Relaxed surfaces of MgV2O6 (P-1)

Miller indices refer to the conventional cell with roughly a = 4.8 Å, b = 7.2 Å, c = 8.8 Å, alpha = 102.1°, beta = 90.2°, gamma = 94.4°. A slab's termination, or an adsorbate's site, needn't be the most stable one. Unless it was free, the lattice is the bulk crystal's, which may come from another functional.

A (010) slab (6 Mg, 36 O and 12 V atoms), relaxed in r2SCAN+U with the first 24 atoms held:
54
Lattice="4.8221 0 0 0.0712 8.9299 0 0 0 28.8741" pbc="T T F"
O 3.55 3.03 12.025
O 3.556 6.065 12.01
O 1.211 1.925 12.091
O 1.218 7.183 12.096
O 3.831 0.031 12.168
O 1.324 4.545 12.498
V 2.133 2.93 12.945
V 2.142 6.179 12.94
V 3.65 0.059 13.838
O 2.781 1.568 14.225
O 2.829 7.496 14.234
O 3.34 4.541 14.3
O 0.314 0.071 14.574
O 0.873 3.044 14.65
O 0.896 6.045 14.64
V 4.827 4.553 15.037
V 1.521 1.682 15.929
V 1.583 7.363 15.935
O 2.33 0.067 16.376
O 4.645 4.581 16.706
O 0.104 1.582 16.849
O 2.443 2.687 16.784
O 2.507 6.359 16.778
O 0.17 7.477 16.864
O 3.815 2.961 7.272
O 1.169 4.586 7.533
O 1.202 1.386 7.603
V 0.409 2.992 7.969
O 2.195 7.42 8.199
V 1.749 0.169 8.744
V 1.722 5.758 8.727
O 2.999 0.801 9.586
O 2.899 5.04 9.588
O 0.2 3.043 9.673
O 0.453 6.013 9.815
O 0.605 8.91 9.884
Mg 4.4 1.536 10.87
Mg 4.5 7.497 10.914
Mg 4.436 4.525 10.956
Mg 4.04 0.087 17.918
Mg 4.076 3.076 18.005
Mg 4.048 6.045 17.96
O 3.121 4.632 18.991
O 3.272 7.529 19.059
O 3.454 1.569 19.201
O 0.655 3.811 19.289
O 0.826 8.502 19.286
V 1.905 4.443 20.13
V 2.004 7.784 20.147
O 1.531 6.121 20.675
V 3.245 1.62 20.905
O 2.486 0.026 21.341
O 2.453 3.226 21.271
O 4.662 1.651 21.602

A (010) slab (6 Mg, 36 O and 12 V atoms), relaxed in r2SCAN+U with the first 24 atoms held:
54
Lattice="4.8221 0 0 0.0712 8.9299 0 0 0 28.3248" pbc="T T F"
O 3.556 6.065 11.735
O 1.211 1.925 11.816
O 3.55 3.03 11.75
O 1.218 7.183 11.822
O 3.831 0.031 11.894
O 1.324 4.545 12.223
V 2.133 2.93 12.67
V 2.142 6.179 12.665
V 3.65 0.059 13.563
O 2.781 1.568 13.95
O 3.34 4.541 14.025
O 2.829 7.496 13.96
O 0.314 0.071 14.3
O 0.873 3.044 14.375
O 0.896 6.045 14.365
V 4.827 4.553 14.762
V 1.521 1.682 15.655
V 1.583 7.363 15.66
O 2.33 0.067 16.102
O 4.645 4.581 16.431
O 2.443 2.687 16.509
O 2.507 6.359 16.503
O 0.104 1.582 16.575
O 0.17 7.477 16.589
O 4.077 3.502 6.805
O 1.113 1.595 7.339
O 1.665 4.592 7.526
O 1.677 7.633 7.571
V 0.497 3.239 7.738
V 1.606 0.285 8.389
V 1.913 6.081 8.426
O 2.995 0.721 9.148
O 3.407 6.265 9.078
O 4.832 3.17 9.4
O 0.518 0.053 9.642
O 0.884 5.927 9.729
Mg 4.452 7.447 10.513
Mg 4.314 1.548 10.55
Mg 4.634 4.549 10.849
Mg 3.842 0.063 17.475
Mg 4.162 3.064 17.775
Mg 4.096 6.095 17.811
O 2.841 7.615 18.596
O 3.136 4.559 18.682
O 3.644 1.442 18.925
O 0.659 3.891 19.176
O 0.318 7.277 19.247
V 2.048 4.327 19.936
V 1.813 7.46 19.899
V 3.157 1.373 20.587
O 1.989 0.02 20.799
O 2.048 5.909 20.754
O 2.541 3.017 20.985
O 4.399 1.11 21.519

A (110) slab (9 Mg, 54 O and 18 V atoms), relaxed in r2SCAN+U:
81
Lattice="8.8769 0 0 -1.5047 8.8025 0 0 0 27.7985" pbc="T T F"
O -0.679 5.819 7.291
O 5.503 2.741 7.946
O 4.625 7.864 7.915
O 5.405 5.359 8.489
V -0.866 5.79 8.85
V 5.418 3.698 9.185
V 4.904 6.96 9.168
O 7.493 4.114 9.379
O 6.981 7.231 9.358
O 0.68 6.025 9.577
O 3.757 3.537 9.747
O 3.325 6.58 9.808
O 1.525 0.188 9.92
O 1.023 3.191 10.042
Mg 1.67 7.723 10.03
Mg 2.618 1.913 10.087
O 4.211 0.643 10.218
Mg 2.32 4.87 10.251
O 5.305 8.437 10.537
O 6.27 2.469 10.592
V 7.394 8.536 10.65
V 8.323 3.09 10.708
V 5.67 0.887 11.061
O 5.545 5.364 11.231
O 8.517 1.372 11.462
O -1.098 7.61 11.903
O -0.537 4.068 11.977
O 1.731 7.321 11.99
O 2.626 2.178 12.056
O 2.472 4.82 12.365
O 5.425 0.826 12.707
V 5.257 5.289 12.823
O 4.667 3.647 13.232
V 2.604 3.199 13.304
V 2.064 6.399 13.271
O 4.156 6.64 13.276
Mg -0.177 1.357 13.674
O 6.696 5.513 13.683
O 7.121 2.63 13.92
O 1.019 3.035 13.879
O 0.535 6.013 13.894
Mg -1.121 7.234 13.899
O 6.1 8.454 13.904
O 1.444 0.151 14.115
Mg -0.56 4.308 14.125
V 5.536 2.465 14.495
O 2.48 7.828 14.523
V 4.572 8.068 14.527
O 3.473 2.018 14.567
V 2.883 0.376 14.975
O 2.715 4.839 15.091
O 5.668 0.845 15.433
O 5.514 3.486 15.743
O -0.2 1.597 15.821
O 4.905 7.146 15.809
O -1.143 6.858 15.895
O -0.377 4.293 16.336
O 2.595 0.301 16.568
V 2.47 4.777 16.738
V -0.183 2.575 17.09
V -0.758 5.932 17.149
O 1.87 3.195 17.206
O 1.33 6.03 17.262
Mg 5.82 0.795 17.547
O 3.929 5.022 17.581
Mg 5.522 3.752 17.712
O 7.117 2.474 17.757
Mg 4.966 6.745 17.768
O 6.616 5.476 17.879
O 3.31 7.887 17.991
O 4.383 2.128 18.052
O 5.955 8.443 18.221
O 0.647 1.551 18.419
O -0.346 7.237 18.441
V 2.722 1.967 18.613
V 1.731 7.507 18.63
V -1.375 8.678 18.949
O 2.735 0.306 19.309
O 2.637 2.924 19.853
O 2.01 6.604 19.883
O 7.314 8.649 20.508

A (100) slab (9 Mg, 54 O and 18 V atoms), relaxed in r2SCAN+U:
81
Lattice="7.1966 0 0 -1.9037 8.7249 0 0 0 30.5629" pbc="T T F"
O 0.489 3.695 7.068
O -0.709 8.459 7.067
O 0.786 6.283 7.559
V 0.157 7.832 8.22
V 0.896 4.617 8.272
O 2.945 0.614 8.94
O 2.297 3.557 9.021
O -0.379 4.446 9.443
O -0.948 7.4 9.48
V 2.26 1.992 9.79
O 1.855 6.329 9.762
O 0.587 1.628 9.92
Mg 6.31 2.845 10.514
Mg 5.085 8.631 10.51
Mg 5.902 5.79 10.606
O 4.162 6.88 10.987
O 5.476 1.091 11.151
O 4.873 4.108 11.241
V 2.52 6.539 11.207
O 2.966 2.104 11.323
O 2.385 4.956 12.027
O 1.722 7.962 11.968
O -0.99 8.454 12.144
O 0.143 3.354 12.159
O -0.034 5.996 12.27
V 4.563 0.81 12.573
V 3.906 3.953 12.631
V 0.707 4.498 13.145
V 0.007 7.658 13.129
O 4.652 2.448 13.437
O 5.593 0.026 13.541
O 4.494 5.08 13.619
O 2.817 0.541 13.848
O 2.201 3.432 13.888
O 1.571 6.352 14.312
O -0.311 4.376 14.491
O -0.961 7.339 14.484
V 2.043 1.882 14.709
O 0.396 1.552 14.791
Mg 5.901 2.694 15.174
Mg 4.771 8.532 15.281
Mg 5.545 5.646 15.389
O 3.853 6.788 15.772
V 2.206 6.458 15.854
O 5.211 1.001 16.079
O 4.561 3.964 16.072
O 2.679 1.987 16.25
O 2.048 4.908 16.675
O 1.432 7.799 16.715
O -0.245 3.26 16.944
O -1.343 8.314 17.022
O -0.403 5.892 17.126
V 4.243 0.682 17.434
V 3.543 3.841 17.418
V 0.343 4.387 17.932
V -0.314 7.53 17.99
O 4.284 2.344 18.293
O 4.106 4.986 18.404
O 3.335 8.611 18.419
O 1.864 3.384 18.536
O 2.528 0.377 18.595
O 1.283 6.236 19.24
O -0.623 4.232 19.322
V 1.73 1.801 19.356
O -1.227 7.249 19.412
O 0.088 1.46 19.575
Mg 5.544 2.549 19.957
Mg 5.136 5.495 20.049
Mg 4.457 8.434 20.053
O 3.662 6.712 20.643
O 2.394 2.011 20.801
V 1.989 6.347 20.773
O 5.197 0.94 21.083
O 4.629 3.894 21.12
O 1.953 4.783 21.542
O 1.304 7.726 21.623
V 4.092 0.508 22.343
V 3.354 3.723 22.291
O 3.464 2.057 23.004
O 3.761 4.645 23.494
O 3.055 8.606 23.496

A (120) slab (12 Mg, 72 O and 24 V atoms), relaxed in r2SCAN+U with the first 64 atoms held:
108
Lattice="8.9302 0 0 1.4572 12.2552 0 0 0 29.6442" pbc="T T F"
V 5.834 5.855 11.497
O 4.048 2.944 11.588
O 7.72 2.912 11.573
O 4.335 6.803 11.676
O 7.337 6.798 11.684
O 2.869 8.61 12.444
O 8.797 8.615 12.436
O 1.699 0.214 12.532
O 6.957 0.245 12.547
V 1.369 9.558 12.623
O 5.808 4.749 12.762
O 5.82 9.011 12.804
O 4.337 0.087 12.934
O 2.909 4.924 13.077
O 8.804 4.917 13.054
V 3.012 6.616 13.125
V 8.694 6.605 13.111
Mg 1.378 3.568 13.266
Mg 7.319 3.555 13.441
Mg 4.33 3.543 13.616
V 2.696 0.494 13.757
V 5.945 0.506 13.771
O 2.799 2.186 13.806
O 5.834 2.193 13.828
O 1.371 7.023 13.948
O 8.83 2.361 14.12
O 1.345 10.355 14.078
O 4.009 6.896 14.35
O 7.681 6.865 14.335
V 5.796 9.807 14.259
O 4.297 10.755 14.438
O 7.298 10.751 14.446
O 1.373 0.307 15.206
O 7.301 0.312 15.198
O 1.66 4.166 15.294
O 6.918 4.198 15.309
V 8.804 1.256 15.385
O 5.77 8.702 15.524
O 4.324 0.708 15.566
O 4.298 4.04 15.696
O 2.871 8.876 15.839
O 8.766 8.87 15.816
V 2.974 10.568 15.887
V 8.655 10.557 15.873
Mg 1.339 7.52 16.029
Mg 7.281 7.508 16.203
Mg 4.292 7.495 16.378
V 2.658 4.447 16.519
V 5.906 4.458 16.533
O 2.76 6.139 16.568
O 5.796 6.146 16.59
O 1.333 10.975 16.71
O 8.78 2.052 16.84
O 8.791 6.313 16.882
V 4.3 1.504 17.021
O 3.971 10.849 17.112
O 7.643 10.818 17.097
O 5.803 2.448 17.209
O 2.801 2.453 17.2
O 1.334 4.26 17.968
O 7.263 4.265 17.96
V 8.766 5.208 18.147
O 1.622 8.119 18.056
O 6.88 8.15 18.071
O 5.878 1.44 7.315
V 5.865 2.035 8.768
O 4.218 2.839 8.929
O 7.545 2.826 8.937
O 3.198 8.359 9.686
O 8.471 8.377 9.69
O 5.837 0.716 9.875
O 5.849 5.065 10.114
O 8.829 0.797 10.2
O 5.834 8.298 10.168
O 2.979 0.829 10.271
V 3.16 2.519 10.288
V 8.617 2.498 10.266
O 1.407 3.116 10.475
Mg 2.885 11.818 10.691
Mg 8.764 11.82 10.706
V 4.213 8.696 10.839
O 4.305 10.453 10.827
V 7.459 8.689 10.851
O 7.364 10.44 10.888
Mg 5.854 11.738 10.922
O 1.365 10.64 11.319
O 4.305 0.423 18.325
Mg 10.203 11.58 18.723
O 1.364 0.61 18.817
O 7.236 0.622 18.756
V 1.457 2.367 18.806
V 7.141 2.373 18.793
Mg 7.293 11.498 18.938
Mg 4.242 11.5 18.953
O 4.262 7.946 19.169
V 2.509 8.543 19.357
V 5.983 8.565 19.378
O 2.69 10.234 19.374
O 5.77 10.266 19.444
O 8.765 2.765 19.476
O 8.751 5.998 19.53
O 8.763 10.347 19.769
O 2.472 2.704 19.958
O 6.129 2.686 19.954
O 1.451 8.224 20.715
O 7.055 8.237 20.707
V 8.735 9.027 20.876
O 8.721 9.623 22.329
